Computed properties of BaAgSn (P213)

The starting structure is a guess, made by putting other elements into a known structure and scaling its cell.

How was it computed?
We optimised the atoms and lattice with plane-wave PBEsol in our DFT code, keeping the symmetry. We then ran the hybrid HISS (our DFT code) and TASK (VASP) on the result. For comparison we relaxed it with the machine-learned potential SevenNet-0.

Computing times, on virtual CPUs of a shared Intel Xeon server
Method | k-points | One run
PBEsol (our DFT code) | 5×5×5 | 1.7 min on 1 CPU
r2SCAN (VASP) | 5×5×5 | not given
TASK (VASP) | 5×5×5 | not given
HISS (our DFT code) | 5×5×5 | 2.6 min on 12 CPUs
SevenNet-0 | n/a | under 1 s on 1 CPU
One run is the wall time to compute the 12-atom cell from scratch, at fixed geometry with those k-points, plus any analysis of its bands, orbitals and charges, which differs between methods.

HISS tends to make a metal's bands too wide and its moments too large, so a GGA is often nearer to measurement. HISS is a doubly range-separated hybrid on PBE, with exact exchange only at middle range. TASK is a meta-GGA for band gaps, whose exchange depends strongly on the kinetic energy density, with LDA correlation. The density of states is a broadened average over interpolated bands, and can be 20% or more from the value at the Fermi level itself.

Where are the atoms?
The crystal is cubic (P213). Its primitive cell in extended XYZ format, in Å:
12
Lattice="7.2578 0 0 0 7.2578 0 0 0 7.2578" pbc="T T T"
Ag 2.991 2.991 2.991
Ag 0.638 4.267 6.62
Ag 6.62 0.638 4.267
Ag 4.267 6.62 0.638
Sn 5.965 5.965 5.965
Sn 4.922 1.293 2.336
Sn 2.336 4.922 1.293
Sn 1.293 2.336 4.922
Ba 0.852 0.852 0.852
Ba 2.777 6.406 4.481
Ba 4.481 2.777 6.406
Ba 6.406 4.481 2.777

What is known of its stability?
At 0 K, PBEsol finds no imaginary vibration at the zone centre, though SevenNet-0 finds almost no stiffness against one strain.

What does the calculation predict?
Property | Method and value
Formation energy (eV/atom) | PBEsol gives −0.440, SevenNet-0 gives −0.490
Volume per atom (Å³) | PBEsol gives 31.86, SevenNet-0 gives 34.21
Bulk modulus (GPa) | PBEsol gives 42
Density of states within 0.4 eV of E_F (states/eV per atom) | PBEsol gives 0.57, HISS gives 0.47, TASK gives 0.48
Shear modulus (GPa) | PBEsol gives 10
Debye temperature from elasticity (K) | PBEsol gives 132
Highest phonon at Γ (cm⁻¹) | PBEsol gives 187, SevenNet-0 gives 156

It has no band gap in PBEsol. It has none in HISS either.